Relaxed structures: amorphous SiO2/HfO2 with an oxide layer of 75% Gd and 25% Nb

Each slab has the added oxide between SiO2 below and HfO2 above. Learned potentials melted, quenched and relaxed it. DFT then relaxed only its middle, for up to 12 steps.

A slab (Gd6Hf24Nb2O110Si24), relaxed in r2SCAN:
166
Lattice="10.5 0 0 0 10.5 0 0 0 29" pbc="T T F"
O 7.008 1.477 5.196
O 7.602 4.289 5.229
O 7.91 9.407 5.281
O 3.692 1.853 5.396
O 3.615 4.779 5.497
O 8.846 6.849 5.454
O 2.352 7.379 5.572
O 5.194 10.15 5.6
O 0.074 8.82 5.804
Si 6.789 10.482 5.84
O 2.514 9.981 5.898
Si 7.038 2.917 5.966
Si 9.007 8.393 6.007
Si 7.943 5.652 6.101
Si 3.836 0.393 6.15
Si 3.943 3.288 6.151
Si 2.973 6.073 6.319
Si 1.629 8.667 6.293
O 6.534 6.389 6.414
O 5.534 3.272 6.506
O 8.116 2.613 7.132
O 1.665 5.462 7.07
O 4.109 6.675 7.325
O 2.869 3.189 7.38
O 8.678 5.124 7.465
O 6.96 10.434 7.461
O 8.649 8.45 7.606
O 0.127 3.354 7.684
Si 5.672 6.67 7.745
O 3.984 0.674 7.756
Si 1.584 4.051 7.848
O 1.655 8.47 7.919
Si 9.042 3.619 7.98
O 6.181 8.06 8.441
Si 7.398 9.168 8.381
O 1.462 0.511 8.704
O 5.913 5.393 8.713
Si 3.071 0.669 9.084
Si 1.522 9.433 9.181
O 1.787 4.243 9.411
O 8.941 3.337 9.537
O 3.074 9.643 9.812
O 7.661 9.683 9.922
O 3.36 1.809 10.132
Si 5.831 5.073 10.326
O 4.627 4.012 10.395
O 0.622 8.891 10.352
O 7.085 1.758 10.472
Si 8.052 3.046 10.843
Si 1.75 4.927 10.855
O 2.552 6.3 10.863
O 7.117 4.355 10.964
Si 7.032 0.262 11.063
Si 3.719 2.981 11.189
O 0.221 5.095 11.316
O 5.553 6.342 11.31
O 5.467 10.424 11.432
O 8.775 6.923 11.643
O 2.448 3.761 11.811
Gd 9.482 8.921 11.779
Gd 2.438 8.114 11.886
O 8.9 2.737 12.154
O 8.022 0.07 12.316
Si 9.992 6.135 12.312
O 4.486 2.226 12.408
O 3.007 0.012 12.616
Si 4.536 0.614 12.588
O 0.527 7.359 12.727
Si 5.454 6.483 12.931
O 0.316 10.352 13.039
O 4.041 7.226 13.279
O 5.452 4.898 13.604
O 9.555 5.246 13.585
O 6.625 7.276 13.687
Si 1.763 0.02 13.808
Gd 9.395 1.515 13.772
O 5.255 0.365 14.004
O 1.614 1.455 14.524
O 2.143 9.149 14.572
O 7.041 2.357 15.016
O 2.356 5.386 15.047
Si 9.374 4.757 15.089
O 8.046 10.112 15.109
O 9.956 3.241 15.285
Nb 5.962 4.176 15.275
Gd 3.131 7.292 15.333
Nb 6.497 0.517 15.435
O 7.754 5.01 15.42
Gd 2.167 3.417 15.567
Gd 7.106 7.571 15.707
O 4.587 2.924 15.892
O 10.077 5.857 16.038
O 5.259 5.978 16.015
O 5.551 9.262 16.045
O 6.248 0.86 17.439
O 1.152 3.754 17.545
O 6.233 4.141 17.599
O 0.928 0.662 17.74
O 3.636 7.679 17.665
O 0.869 7.825 17.723
O 8.804 7.788 17.678
O 3.758 0.677 17.828
O 8.952 0.692 17.796
O 3.7 4.22 17.883
O 6.157 7.603 17.86
Hf 4.899 2.473 18.009
O 9.104 4.188 17.98
Hf 10.134 6.097 17.964
Hf 4.951 9.423 17.977
Hf 10.231 2.401 18.127
Hf 4.992 5.881 18.102
Hf 10.252 9.503 18.171
Hf 7.561 0.741 19.247
Hf 2.303 7.681 19.246
Hf 2.314 0.674 19.277
Hf 2.259 4.122 19.269
Hf 7.577 4.154 19.26
O 1.187 5.865 19.271
Hf 7.551 7.685 19.319
O 6.389 2.423 19.436
O 6.424 9.546 19.359
O 6.439 5.841 19.528
O 1.105 2.391 19.624
O 1.155 9.451 19.598
O 3.658 2.426 19.698
O 8.911 2.39 19.748
O 3.673 6.021 19.728
O 8.93 6.068 19.701
O 3.664 9.371 19.686
O 8.939 9.418 19.733
O 2.524 0.694 21.385
O 7.773 0.676 21.384
O 2.524 4.188 21.378
O 7.774 4.177 21.379
O 2.523 7.696 21.381
O 7.773 7.68 21.382
O 5.053 0.685 21.577
O 10.303 0.687 21.58
O 5.053 4.184 21.574
O 10.303 4.184 21.58
O 5.053 7.688 21.576
O 10.301 7.689 21.581
Hf 3.938 2.435 21.863
Hf 9.189 2.434 21.866
Hf 3.941 5.936 21.86
Hf 9.191 5.934 21.865
Hf 3.936 9.437 21.867
Hf 9.187 9.436 21.869
Hf 1.274 0.689 22.971
Hf 6.522 0.68 22.968
Hf 1.278 4.187 22.966
Hf 6.526 4.179 22.964
Hf 1.276 7.69 22.968
Hf 6.524 7.68 22.967
O 2.571 2.443 23.34
O 7.818 2.428 23.337
O 2.574 5.94 23.332
O 7.823 5.924 23.337
O 2.569 9.441 23.342
O 7.818 9.425 23.343
O 0.128 2.439 23.396
O 5.377 2.433 23.391
O 0.133 5.939 23.391
O 5.38 5.933 23.388
O 0.126 9.441 23.397
O 5.376 9.433 23.395

A slab (Gd6Hf24Nb2O110Si24), relaxed in r2SCAN:
166
Lattice="10.5 0 0 0 10.5 0 0 0 29" pbc="T T F"
O 0.666 5.363 5.007
O 9.705 2.914 5.089
O 4.953 0.424 5.447
O 2.442 7.147 5.376
O 10.183 0.298 5.516
O 7.594 1.298 5.527
O 0.193 8.203 5.613
O 2.316 9.972 5.613
Si 10.303 4.247 5.822
Si 0.956 6.766 5.83
Si 9.18 1.547 5.865
O 4.221 5.457 5.855
O 5.508 2.968 5.982
Si 6.073 1.426 6.129
O 6.653 5.391 6.12
O 4.506 8.368 6.075
Si 0.749 9.684 6.079
Si 3.874 9.891 6.15
O 9.153 5.271 6.281
Si 3.725 6.947 6.312
Si 5.353 4.503 6.5
O 0.578 3.699 7.144
Si 7.882 5.614 7.126
O 0.909 6.389 7.429
O 9.308 1.839 7.464
O 6.154 0.969 7.695
O 0.769 9.697 7.712
O 3.804 10.355 7.714
O 7.91 7.113 7.776
O 3.369 6.848 7.909
O 5.13 4.514 8.121
Si 10.492 2.656 8.239
O 7.689 4.542 8.347
O 1.204 1.643 8.617
Si 2.011 6.292 8.615
Si 4.909 0.551 8.664
Si 1.038 0.088 9.051
Si 6.323 4.512 9.24
O 1.927 4.853 9.431
Si 8.263 7.477 9.395
O 9.299 8.735 9.437
O 4.249 1.804 9.479
O 10.134 3.475 9.582
O 1.603 7.33 9.773
O 5.439 10.044 9.807
O 2.229 9.901 9.899
O 10.322 0.357 10.099
O 6.384 3.126 10.078
O 6.038 5.698 10.22
O 9.067 6.255 10.242
Si 0.926 4.012 10.362
O 7.142 8.067 10.362
Si 9.142 9.891 10.58
O 7.799 0.277 10.701
Si 5.051 2.489 10.716
Si 2.328 8.47 10.679
O 3.78 8.038 11.097
Si 6.286 10.452 11.114
O 1.579 2.938 11.401
O 4.2 3.608 11.498
Gd 5.619 7.205 11.626
O 5.591 1.325 11.731
O 0.233 4.806 11.746
Si 9.302 5.814 11.783
O 1.42 8.576 12.016
O 9.423 9.425 12.121
O 6.101 9.501 12.444
O 8.148 5.022 12.524
Si 1.217 3.725 12.795
O 9.877 6.973 12.751
Si 0.034 8.461 12.779
Si 4.102 4.299 12.966
O 5.118 5.553 13.149
O 2.506 4.607 13.226
O 0.487 2.921 13.941
O 4.702 3.271 14.047
Gd 6.861 4.365 14.153
Nb 5.809 10.348 14.235
O 7.184 1.273 14.314
O 0.352 8.766 14.335
O 4.123 0.44 14.425
O 6.052 8.623 14.992
O 7.575 5.864 15.585
O 8.859 3.314 15.761
Gd 3.963 2.277 15.88
Hf 0.397 2.382 15.929
Hf 0.247 7.898 16.049
Nb 7.557 1.838 16.139
O 6.184 3.174 16.147
O 2.12 3.436 16.084
O 9.341 0.883 16.225
O 0.539 6.018 16.256
O 5.961 0.459 16.374
Hf 6.811 7.466 16.403
O 8.899 8.11 16.495
O 1.59 0.857 16.582
O 5.177 6.512 17.024
Gd 9.044 5.103 17.244
O 0.178 3.354 17.824
Gd 1.885 4.918 17.793
O 0.742 8.807 17.834
Gd 9.08 9.997 17.913
O 3.883 1.293 17.975
O 6.902 8.968 18.007
O 4.029 4.011 18.109
O 7.543 1.186 18.239
O 3.831 9.288 18.186
Hf 5.509 0.031 18.334
Hf 2.076 0.054 18.315
O 7.32 3.944 18.255
O 7.512 6.46 18.293
Hf 5.697 5.157 18.367
O 10.351 6.042 18.898
O 0.072 0.696 18.978
O 2.388 6.729 19.114
Hf 3.861 2.607 19.617
Hf 0.544 7.653 19.619
Hf 0.44 2.506 19.689
Hf 7.259 2.626 19.684
Hf 7.155 7.812 19.678
Hf 3.827 7.924 19.669
O 2.248 1.375 19.82
O 5.563 1.385 19.83
O 5.411 6.609 19.775
O 9.088 8.65 19.947
O 2.052 3.832 20.043
O 9.119 3.324 20.194
O 5.618 3.875 20.174
O 2.107 9.076 20.167
O 5.618 9.161 20.152
O 0.353 2.593 21.791
O 3.856 2.59 21.787
O 7.354 2.594 21.786
O 0.361 7.843 21.773
O 3.856 7.842 21.784
O 7.355 7.844 21.777
O 0.361 5.118 21.976
O 3.858 5.118 21.977
O 7.359 5.121 21.974
O 0.359 10.373 21.97
O 3.86 10.369 21.983
O 7.357 10.372 21.977
Hf 2.109 4.003 22.27
Hf 5.609 4.004 22.266
Hf 9.107 4.006 22.271
Hf 2.108 9.255 22.262
Hf 5.609 9.256 22.267
Hf 9.108 9.259 22.256
Hf 0.357 1.338 23.371
Hf 3.859 1.341 23.372
Hf 7.358 1.343 23.37
Hf 0.361 6.595 23.36
Hf 3.86 6.589 23.367
Hf 7.36 6.594 23.362
O 2.108 2.635 23.746
O 5.606 2.635 23.741
O 9.102 2.639 23.748
O 2.103 7.887 23.737
O 5.612 7.884 23.739
O 9.11 7.889 23.727
O 2.105 0.192 23.791
O 5.611 0.193 23.798
O 9.11 0.195 23.788
O 2.111 5.444 23.792
O 5.609 5.443 23.79
O 9.11 5.449 23.79

A slab (Gd6Hf24Nb2O110Si24), relaxed in r2SCAN:
166
Lattice="10.5 0 0 0 10.5 0 0 0 30" pbc="T T F"
O 9.567 7.525 5.416
O 6.724 8.22 5.395
O 1.742 6.793 5.872
O 4.538 7.1 5.916
Si 8.147 7.855 6.184
Si 5.357 8.448 6.333
Si 0.199 6.823 6.395
O 7.968 3.675 6.565
O 10.166 5.298 6.644
Si 3.17 6.574 6.644
O 4.016 9.436 6.676
O 5.403 3.307 6.845
O 6.979 1.038 6.857
O 3.407 5.007 6.896
O 7.877 6.436 7.029
O 8.493 9.266 6.966
Si 6.842 2.643 7.193
Si 8.683 5.002 7.25
O 6.141 8.973 7.691
Si 7.304 10.127 7.678
Si 4.506 4.257 7.812
O 0.11 7.643 7.797
O 3.148 7.397 8.049
Si 3.329 9.028 8.124
O 1.824 9.548 8.373
O 5.345 5.358 8.725
O 6.963 2.756 8.803
O 3.683 3.305 8.823
O 8.854 4.557 8.824
Si 0.592 8.653 8.96
O 7.638 0.006 9.205
O 4.172 9.455 9.44
O 10.077 9.801 9.444
O 9.391 1.949 9.45
Si 8.356 3.195 9.5
Si 9.033 0.418 9.922
Si 3.917 2.75 10.332
O 0.979 7.8 10.28
Si 5.181 5.463 10.376
O 4.558 1.274 10.514
Si 4.421 10.189 10.87
O 2.436 2.7 10.958
O 4.958 3.843 11.002
O 6.614 5.8 10.977
O 3.939 6.213 11.049
O 8.166 3.298 11.108
O 8.879 0.721 11.533
O 5.775 9.645 11.595
O 9.328 7.764 11.777
Si 0.461 7.922 11.809
O 3.28 9.927 12.02
Si 9.041 2.256 12.095
O 0.047 2.786 12.066
Si 1.647 2.747 12.371
O 0.813 9.406 12.396
Gd 6.904 4.544 12.644
O 1.083 6.757 12.763
Si 2.043 10.24 13.036
O 1.829 1.321 13.121
Gd 3.266 5.808 13.087
O 2.186 3.977 13.213
Si 8.541 7.809 13.194
Si 6.101 9.486 13.184
O 7.737 9.215 13.395
O 8.263 2.661 13.451
O 7.695 6.466 13.515
O 5.473 8.158 13.919
O 5.285 5.175 14
O 5.644 0.187 14.126
O 9.869 4.597 14.278
O 9.762 7.955 14.296
O 2.205 9.782 14.616
Nb 0.186 6.215 14.684
O 9.585 1.105 15.192
O 1.99 6.194 15.164
Hf 6.173 6.552 15.163
Nb 9.202 2.891 15.315
O 7.774 7.635 15.91
Gd 4.954 9.521 15.875
Gd 8.716 9.675 15.895
O 4.616 7.245 16.092
O 7.699 3.088 16.247
Si 1.772 10.193 16.189
O 1.901 1.331 16.253
O 9.898 6.341 16.432
O 0.207 3.393 16.657
O 0.354 9.575 16.731
O 7.06 5.615 16.85
Si 1.704 2.781 16.937
O 2.891 3.876 16.907
O 6.801 9.847 16.945
O 3.034 9.533 16.984
Gd 2.949 6.355 17.148
Si 8.396 6.587 17.143
O 8.522 7.825 18.297
Gd 6.88 3.879 18.457
O 8.864 5.413 18.541
O 1.585 2.601 18.602
O 4.61 5.441 18.582
O 1.768 7.826 18.596
O 8.805 2.716 18.69
O 4.969 2.76 18.675
O 5.053 8.064 18.686
O 8.747 10.347 18.738
O 5.026 0.026 18.816
O 1.603 5.183 18.812
Hf 6.766 9.311 18.923
O 1.608 10.41 18.913
Hf 10.465 9.23 18.967
Hf 3.379 3.871 19.108
Hf 10.341 3.917 19.072
Hf 3.375 9.23 19.134
Hf 8.624 1.344 20.216
Hf 5.117 6.603 20.201
Hf 8.543 6.566 20.248
Hf 5.153 1.424 20.256
O 6.902 2.412 20.33
Hf 1.604 6.577 20.285
O 10.314 7.707 20.292
O 6.917 7.762 20.329
Hf 1.603 1.298 20.351
O 10.433 2.488 20.532
O 6.842 5.256 20.52
O 3.35 7.696 20.527
O 3.299 2.444 20.55
O 6.885 10.447 20.647
O 3.346 5.165 20.747
O 10.294 5.176 20.705
O 10.372 10.412 20.71
O 3.337 10.435 20.767
O 1.599 1.081 22.365
O 5.11 1.082 22.363
O 8.604 1.087 22.363
O 1.607 6.33 22.358
O 5.102 6.332 22.36
O 8.603 6.335 22.357
O 1.605 3.801 22.554
O 5.103 3.803 22.55
O 8.603 3.808 22.558
O 1.602 9.053 22.555
O 5.103 9.055 22.559
O 8.602 9.058 22.554
Hf 3.354 4.919 22.841
Hf 6.852 4.921 22.84
Hf 10.355 4.919 22.84
Hf 3.353 10.167 22.846
Hf 6.853 10.173 22.847
Hf 10.352 10.173 22.846
Hf 1.603 2.334 23.948
Hf 5.104 2.335 23.945
Hf 8.603 2.335 23.949
Hf 1.602 7.58 23.944
Hf 5.102 7.582 23.946
Hf 8.602 7.585 23.942
O 3.355 1.038 24.315
O 6.857 1.04 24.323
O 10.35 1.039 24.323
O 3.353 6.286 24.316
O 6.852 6.289 24.315
O 10.355 6.289 24.312
O 3.354 3.48 24.371
O 6.851 3.483 24.369
O 10.354 3.482 24.372
O 3.35 8.729 24.374
O 6.853 8.731 24.372
O 10.351 8.73 24.371

A slab (Gd6Hf24Nb2O110Si24), relaxed in r2SCAN:
166
Lattice="10.5 0 0 0 10.5 0 0 0 29" pbc="T T F"
O 8.241 4.316 5.002
O 5.349 4.508 5.134
O 0.232 5.026 5.121
O 10.277 2.437 5.523
O 2.716 5.594 5.535
O 0.695 7.567 5.591
Si 9.689 3.949 5.707
Si 6.854 4.629 5.816
O 0.072 10.287 5.77
Si 1.188 6.043 5.939
O 8.18 1.117 5.963
O 2.595 9.152 5.95
Si 3.985 4.705 6.06
O 5.634 1.477 6.183
Si 9.772 1.103 6.322
O 3.477 3.138 6.298
O 6.851 6.189 6.326
Si 0.996 9.025 6.258
O 5.046 8.304 6.763
Si 7.044 1.832 6.878
Si 4.295 1.884 6.995
O 6.988 3.467 6.968
Si 3.743 9.258 7.099
O 3.729 0.395 7.313
O 9.613 4.097 7.334
O 4.532 5.652 7.31
Si 5.669 6.847 7.265
O 0.929 5.877 7.55
O 0.747 9.041 7.869
O 9.845 1.242 7.973
O 7.288 1.22 8.374
O 4.702 2.615 8.38
Si 10.188 5.199 8.373
O 3.22 8.6 8.492
O 8.363 9.112 8.588
O 8.946 6.193 8.657
O 6.398 7.083 8.691
Si 8.605 0.301 8.804
Si 7.975 7.501 9.081
Si 1.746 8.612 9.13
O 3 4.607 9.507
O 2.48 1.961 9.591
Si 3.667 3.1 9.575
O 0.393 4.785 9.765
O 1.616 7.139 9.835
Si 1.796 5.524 10.188
O 1.661 9.858 10.162
O 8.853 0.497 10.395
Si 2.042 0.842 10.703
O 8.047 7.475 10.679
O 4.504 3.033 10.967
O 0.745 1.401 11.487
O 3.275 0.774 11.751
O 2.029 5.435 11.784
O 6.358 8.998 11.915
Si 7.209 7.599 12.064
Nb 9.517 0.921 12.161
Si 4.352 1.926 12.194
O 5.748 1.111 12.302
O 6.261 6.402 12.474
O 8.776 2.614 12.635
O 0.06 9.598 12.913
Si 6.444 10.28 12.892
O 8.052 0.004 13.152
Gd 4.774 5.014 13.224
O 8.419 7.767 13.189
Si 1.655 5.877 13.332
O 0.357 6.883 13.348
O 3.889 2.865 13.397
Si 9.934 8.201 13.571
O 2.963 6.757 13.802
O 6.347 3.756 13.993
O 10.171 1.461 14.176
Si 9.065 2.711 14.296
O 1.631 4.585 14.27
O 5.928 9.956 14.368
O 2.596 0.985 14.825
Hf 1.006 10.397 14.837
O 9.32 4.154 14.889
O 9.879 8.692 15.141
O 7.837 1.993 15.199
Si 6.448 2.947 15.371
O 4.16 5.047 15.412
Gd 2.917 3.163 15.466
Gd 7.916 9.981 15.649
O 2.036 8.846 15.699
Gd 4.186 10.201 15.705
Hf 3.174 6.728 15.839
O 5.301 1.92 15.928
Gd 8.18 5.806 15.895
O 7.285 7.88 16.03
O 4.554 8.08 16.159
O 6.733 4.166 16.445
O 0.393 0.581 16.514
O 1.633 6.075 16.943
O 6.123 10.072 17.179
Gd 0.41 8.395 17.428
Hf 6.02 7.925 17.541
O 8.967 9.761 17.636
O 1.722 3.094 17.66
O 9.617 6.302 17.726
O 7.059 6.176 17.845
O 3.743 0.12 17.905
O 4.536 6.298 17.925
O 4.387 3.067 17.983
O 9.72 3.173 17.995
Hf 0.565 4.803 18.144
Nb 5.545 1.162 18.336
Hf 0.479 1.438 18.285
Hf 5.834 4.575 18.328
O 6.838 2.695 18.473
O 0.916 10.034 18.819
O 2.135 7.985 18.88
O 7.193 8.205 19.28
O 6.826 0.457 19.501
Hf 3.082 3.119 19.482
O 2.011 4.936 19.508
Hf 8.402 6.517 19.456
Hf 3.351 6.603 19.526
Hf 8.456 9.792 19.505
Hf 2.8 9.93 19.515
Hf 8.469 3.131 19.555
O 1.94 1.491 19.715
O 7.264 4.778 19.798
O 9.52 1.288 19.852
O 9.804 4.82 19.933
O 4.468 1.378 19.985
O 4.531 4.725 20
O 9.672 8.143 19.956
O 4.369 8.341 19.973
O 3.309 3.027 21.617
O 8.559 3.021 21.617
O 3.308 6.522 21.617
O 8.558 6.525 21.617
O 3.307 10.021 21.616
O 8.557 10.023 21.618
O 0.589 3.022 21.813
O 5.837 3.022 21.815
O 0.587 6.518 21.814
O 5.837 6.524 21.812
O 0.584 10.021 21.814
O 5.838 10.023 21.814
Hf 4.725 1.272 22.098
Hf 9.973 1.272 22.099
Hf 4.723 4.773 22.1
Hf 9.973 4.77 22.1
Hf 4.723 8.273 22.099
Hf 9.972 8.269 22.099
Hf 2.061 3.021 23.203
Hf 7.311 3.022 23.204
Hf 2.061 6.519 23.203
Hf 7.309 6.522 23.202
Hf 2.059 10.02 23.201
Hf 7.311 10.022 23.204
O 0.916 1.272 23.626
O 3.357 1.274 23.569
O 6.165 1.272 23.629
O 8.608 1.275 23.575
O 0.914 4.77 23.63
O 3.357 4.775 23.575
O 6.164 4.774 23.627
O 8.605 4.773 23.572
O 0.916 8.27 23.624
O 3.358 8.272 23.574
O 6.166 8.275 23.626
O 8.608 8.272 23.575

A slab (Gd6Hf24Nb2O110Si24), relaxed in r2SCAN:
166
Lattice="10.5 0 0 0 10.5 0 0 0 29" pbc="T T F"
O 6.974 1.133 5.057
O 4.211 0.313 5.238
O 9.504 0.503 5.247
O 8.792 3.213 5.247
O 1.548 0.157 5.281
Si 8.408 1.641 5.646
O 10.424 8.464 5.775
Si 5.689 0.572 5.908
O 9.564 5.928 5.895
Si 0.152 10.073 5.941
Si 2.854 0.858 5.953
O 3.076 2.492 6.028
Si 8.686 4.574 6.192
O 7.142 5.053 6.174
O 6.045 9.573 6.402
Si 9.586 7.378 6.672
O 4.683 4.481 6.79
O 8.088 7.968 6.771
O 5.433 1.809 6.944
Si 4.251 2.934 7.09
Si 5.97 5.375 7.237
O 8.391 1.663 7.28
O 5.741 6.997 7.316
Si 6.633 8.383 7.315
O 2.651 0.529 7.563
O 0.504 2.255 7.619
O 0.215 10.229 7.576
O 9.149 4.119 7.686
Si 9.465 2.589 8.082
Si 1.196 0.878 8.197
O 10.138 7.206 8.205
O 1.918 5.1 8.321
O 3.826 2.789 8.63
O 6.43 4.784 8.673
O 6.766 9.087 8.757
Si 0.777 6.179 8.973
Si 2.679 3.924 9.247
O 9.454 2.655 9.697
O 1.21 0.586 9.777
O 1.74 7.233 9.758
O 1.497 3.159 10.042
O 10.464 5.221 9.971
Si 6.753 5.463 10.113
O 6.184 6.999 10.119
Si 6.665 8.539 10.298
O 3.545 4.672 10.384
Si 10.493 3.676 10.497
O 8.112 5.514 10.925
O 8.059 8.731 11.102
O 5.94 4.545 11.224
Si 2.185 7.652 11.236
Si 0.928 0.064 11.261
O 5.57 9.268 11.33
Si 4.447 3.961 11.528
O 1.639 9.14 11.513
O 4.512 2.371 11.637
O 3.741 7.581 11.634
O 9.865 10.498 11.615
O 10.239 3.538 12.051
O 1.55 6.612 12.31
Si 8.595 9.745 12.277
O 1.604 1.071 12.354
Si 4.904 8.269 12.528
O 7.474 0.242 12.816
Gd 5.402 0.892 12.926
O 4.094 4.693 12.939
Gd 7.258 5.503 12.92
O 5.991 7.273 13.143
O 9.214 8.819 13.53
O 9.281 6.103 13.685
O 4.286 9.322 13.664
Si 1.923 6.358 13.85
Si 1.591 1.117 13.95
Gd 10.109 3.884 14.092
O 1.73 4.808 14.216
O 5.408 2.638 14.341
O 7.9 3.744 14.323
Si 9.741 7.496 14.295
O 2.907 1.988 14.479
Hf 3.715 3.869 14.65
O 0.858 7.404 14.625
O 3.236 6.88 14.684
O 1.669 10.144 14.654
O 0.46 1.943 14.768
Hf 2.967 8.829 15.384
Hf 6.677 3.313 15.763
O 5.175 4.656 15.822
O 9.126 7.635 15.821
O 6.534 9.569 15.76
O 8.783 0.689 16.166
O 3.52 0.049 16.409
O 10.387 5.136 16.451
O 7.545 5.227 16.547
Hf 8.308 9.325 16.537
O 5.771 1.625 16.625
Gd 1.977 1.9 16.644
O 2.599 4.125 16.556
O 4.619 8.35 16.998
Nb 5.356 10.415 17.014
Gd 5.615 6.348 17.148
O 2.132 8.019 17.127
Hf 1.731 5.935 17.247
Nb 9.024 5.971 17.441
O 7.602 2.781 17.703
O 7.554 7.606 17.845
O 0.141 2.336 17.928
Hf 8.952 1.285 17.993
O 3.51 2.104 18.21
O 3.568 6.207 18.22
O 0.038 7.046 18.193
O 9.764 9.868 18.199
O 7.247 10.258 18.253
Hf 3.484 8.265 18.797
O 1.463 4.851 18.933
O 5.823 4.863 18.851
O 8.958 4.804 19.043
O 4.751 10.058 18.99
Gd 3.685 4.125 19.244
O 2.074 9.998 19.166
Hf 0.275 8.63 19.405
Hf 0.151 3.549 19.534
Hf 7.064 3.533 19.475
Hf 7.075 8.678 19.509
Hf 3.388 0.875 19.667
O 5.381 7.697 19.87
O 8.881 2.326 19.982
O 5.402 2.43 20.037
O 1.939 7.607 20.01
O 1.864 2.386 20.102
O 8.888 8.004 20.075
O 0.136 3.743 21.634
O 3.628 3.743 21.631
O 7.14 3.741 21.633
O 0.135 8.991 21.627
O 3.632 8.99 21.626
O 7.14 8.99 21.628
O 0.133 1.214 21.828
O 3.631 1.214 21.825
O 7.136 1.213 21.823
O 0.132 6.462 21.826
O 3.635 6.463 21.826
O 7.133 6.461 21.822
Hf 1.882 2.329 22.117
Hf 5.383 2.327 22.11
Hf 8.885 2.331 22.115
Hf 1.882 7.577 22.108
Hf 5.384 7.577 22.111
Hf 8.883 7.579 22.108
Hf 0.132 4.992 23.219
Hf 3.632 4.991 23.217
Hf 7.133 4.993 23.216
Hf 0.133 10.239 23.214
Hf 3.632 10.238 23.212
Hf 7.135 10.242 23.212
O 1.882 0.885 23.643
O 5.384 0.886 23.635
O 8.883 0.888 23.642
O 1.885 3.695 23.593
O 5.38 3.696 23.581
O 8.888 3.696 23.592
O 1.882 6.138 23.64
O 5.385 6.139 23.643
O 8.879 6.14 23.64
O 1.885 8.942 23.582
O 5.384 8.945 23.581
O 8.886 8.945 23.584
